Relaxed crystal structures

MnAu6Zn (P6/mmm), relaxed in r2SCAN:
{"group": "P6/mmm", "cell": {"a": 8.339, "c": 4.741}, "sites": [["Mn", "2c", "1/3", "2/3", 0], ["Au", "6j", 0.3299, 0, 0], ["Au", "6m", 0.2176, 0.4352, 0.5], ["Zn", "2e", 0, 0, 0.252]]}

MnAu6Zn (P4/mmm), relaxed in r2SCAN:
{"group": "P4/mmm", "cell": {"a": 4.045, "c": 8.234}, "sites": [["Mn", "1a", 0, 0, 0], ["Zn", "1d", 0.5, 0.5, 0.5], ["Au", "1c", 0.5, 0.5, 0], ["Au", "1b", 0, 0, 0.5], ["Au", "4i", 0, 0.5, 0.2512]]}

MnAu6Zn (P4/mbm), relaxed in r2SCAN:
{"group": "P4/mbm", "cell": {"a": 5.73, "c": 16.39}, "sites": [["Mn", "4e", 0, 0, 0.1276], ["Au", "4e", 0, 0, 0.3812], ["Au", "4f", 0, 0.5, 0.1239], ["Au", "4g", 0.2497, 0.7497, 0], ["Au", "4h", 0.1803, 0.6803, 0.5], ["Au", "8k", 0.2506, 0.7506, 0.2508], ["Zn", "4f", 0, 0.5, 0.3632]]}

MnAu6Zn (Cmcm), relaxed in r2SCAN:
{"group": "Cmcm", "cell": {"a": 5.749, "b": 16.309, "c": 5.743}, "sites": [["Mn", "4c", 0, 0.1222, 0.25], ["Zn", "4c", 0, 0.3788, 0.25], ["Au", "4c", 0, 0.6271, 0.25], ["Au", "4c", 0, 0.8734, 0.25], ["Au", "8e", 0.2512, 0, 0], ["Au", "8d", 0.25, 0.25, 0]]}

MnAu6Zn (Cmce), relaxed in r2SCAN:
{"group": "Cmce", "cell": {"a": 33.012, "b": 5.713, "c": 5.703}, "sites": [["Zn", "8d", 0.0683, 0, 0], ["Au", "8d", 0.4406, 0, 0], ["Mn", "8d", 0.3129, 0, 0], ["Au", "8d", 0.1873, 0, 0], ["Au", "8f", 0, 0.1797, 0.1796], ["Au", "16g", 0.1246, 0.2502, 0.2503], ["Au", "8e", 0.25, 0.25, 0.25]]}

MnAu6Zn (Pcca), relaxed in r2SCAN:
{"group": "Pcca", "cell": {"a": 5.69, "b": 33.164, "c": 5.699}, "sites": [["Zn", "4c", 0, 0.0562, 0.25], ["Zn", "4c", 0, 0.1926, 0.25], ["Mn", "4c", 0, 0.6885, 0.25], ["Mn", "4c", 0, 0.4371, 0.25], ["Au", "4c", 0, 0.9348, 0.25], ["Au", "4c", 0, 0.8164, 0.25], ["Au", "4c", 0, 0.3117, 0.25], ["Au", "4c", 0, 0.5627, 0.25], ["Au", "4d", 0.25, 0, 0.0007], ["Au", "4e", 0.25, 0.5, -0.0002], ["Au", "8f", 0.1788, 0.1244, 0.4291], ["Au", "8f", 0.2502, 0.249, 0.5001], ["Au", "8f", 0.2501, 0.3745, 0.5]]}

MnAu6Zn (I4mm), relaxed in r2SCAN:
{"group": "I4mm", "cell": {"a": 4.067, "c": 16.271}, "sites": [["Mn", "2a", 0, 0, 0], ["Au", "2a", 0, 0, 0.2502], ["Au", "2a", 0, 0, 0.4966], ["Au", "4b", 0, 0.5, 0.1237], ["Au", "4b", 0, 0.5, 0.3729], ["Zn", "2a", 0, 0, 0.7436]]}

MnAu6Zn (C2/m), relaxed in r2SCAN:
{"group": "C2/m", "cell": {"a": 9.269, "b": 3.831, "c": 15.299, "beta": 97.09}, "sites": [["Au", "4i", 0.1485, 0, 0.0308], ["Mn", "4i", 0.4622, 0, 0.0951], ["Au", "4i", 0.7766, 0, 0.1546], ["Au", "4i", 0.0852, 0, 0.2184], ["Au", "4i", 0.3923, 0, 0.2819], ["Zn", "4i", 0.7243, 0, 0.3487], ["Au", "4i", 0.0423, 0, 0.4004], ["Au", "4i", 0.3459, 0, 0.4659]]}

MnAu6Zn (C2/m), relaxed in r2SCAN:
{"group": "C2/m", "cell": {"a": 9.267, "b": 3.937, "c": 14.854, "beta": 97.03}, "sites": [["Au", "4i", 0.1475, 0, 0.0306], ["Zn", "4i", 0.4629, 0, 0.0935], ["Au", "4i", 0.7862, 0, 0.1536], ["Au", "4i", 0.0974, 0, 0.2163], ["Au", "4i", 0.4066, 0, 0.28], ["Mn", "4i", 0.7224, 0, 0.3437], ["Au", "4i", 0.035, 0, 0.4021], ["Au", "4i", 0.3421, 0, 0.4674]]}

MnAu6Zn (C2/m), relaxed in r2SCAN:
{"group": "C2/m", "cell": {"a": 9.395, "b": 3.855, "c": 74.206, "beta": 89.41}, "sites": [["Au", "4i", 0.1427, 0, 0.0058], ["Zn", "4i", 0.4518, 0, 0.0183], ["Au", "4i", 0.7621, 0, 0.0311], ["Au", "4i", 0.0472, 0, 0.0425], ["Zn", "4i", 0.3563, 0, 0.0551], ["Au", "4i", 0.6656, 0, 0.0678], ["Au", "4i", 0.9507, 0, 0.0793], ["Zn", "4i", 0.2623, 0, 0.092], ["Au", "4i", 0.5722, 0, 0.1045], ["Au", "4i", 0.857, 0, 0.1162], ["Zn", "4i", 0.1672, 0, 0.1288], ["Au", "4i", 0.4752, 0, 0.1411], ["Au", "4i", 0.757, 0, 0.1531], ["Zn", "4i", 0.0643, 0, 0.166], ["Au", "4i", 0.3778, 0, 0.1777], ["Au", "4i", 0.6745, 0, 0.1903], ["Au", "4i", 0.968, 0, 0.2032], ["Mn", "4i", 0.2711, 0, 0.2158], ["Au", "4i", 0.5731, 0, 0.2276], ["Au", "4i", 0.8654, 0, 0.2405], ["Au", "4i", 0.1688, 0, 0.2539], ["Au", "4i", 0.4612, 0, 0.2665], ["Mn", "4i", 0.7634, 0, 0.2788], ["Au", "4i", 0.0661, 0, 0.2911], ["Au", "4i", 0.3588, 0, 0.3037], ["Au", "4i", 0.6636, 0, 0.3171], ["Au", "4i", 0.9566, 0, 0.3297], ["Mn", "4i", 0.2595, 0, 0.342], ["Au", "4i", 0.5622, 0, 0.3543], ["Au", "4i", 0.8551, 0, 0.3669], ["Au", "4i", 0.16, 0, 0.3803], ["Au", "4i", 0.4531, 0, 0.3929], ["Mn", "4i", 0.7557, 0, 0.4052], ["Au", "4i", 0.0584, 0, 0.4175], ["Au", "4i", 0.3514, 0, 0.43], ["Au", "4i", 0.6563, 0, 0.4435], ["Au", "4i", 0.9492, 0, 0.4561], ["Mn", "4i", 0.2519, 0, 0.4684], ["Au", "4i", 0.5546, 0, 0.4807], ["Au", "4i", 0.8475, 0, 0.4933]]}

MnAu6Zn (C2/m), relaxed in r2SCAN:
{"group": "C2/m", "cell": {"a": 9.179, "b": 4.077, "c": 7.973, "beta": 115.54}, "sites": [["Mn", "2a", 0, 0, 0], ["Zn", "2c", 0, 0, 0.5], ["Au", "4i", 0.2534, 0, 0.876], ["Au", "4i", 0.5039, 0, 0.7438], ["Au", "4i", 0.7597, 0, 0.6283]]}

MnAu6Zn (Cm), relaxed in r2SCAN:
{"group": "Cm", "cell": {"a": 9.417, "b": 3.812, "c": 8.426, "beta": 117.17}, "sites": [["Mn", "2a", 0, 0, 0.002], ["Au", "2a", 0.2509, 0, 0.8673], ["Au", "2a", 0.4863, 0, 0.751], ["Zn", "2a", 0.7453, 0, 0.6191], ["Au", "2a", 0.0079, 0, 0.505], ["Au", "2a", 0.2511, 0, 0.3797], ["Au", "2a", 0.4997, 0, 0.243], ["Au", "2a", 0.7432, 0, 0.1162]]}

MnAu6Zn (P21/m), relaxed in r2SCAN:
{"group": "P2_1/m", "cell": {"a": 6.523, "b": 4.087, "c": 10.129, "beta": 95.4}, "sites": [["Mn", "2e", 0.2251, 0.25, 0.3454], ["Au", "2e", 0.0853, 0.25, 0.7213], ["Au", "2e", 0.473, 0.25, 0.5969], ["Au", "2e", 0.5902, 0.25, 0.2008], ["Au", "2e", 0.7009, 0.25, 0.8553], ["Au", "2e", 0.8458, 0.25, 0.4689], ["Au", "2e", 0.9899, 0.25, 0.0974], ["Zn", "2e", 0.3245, 0.25, 0.9607]]}
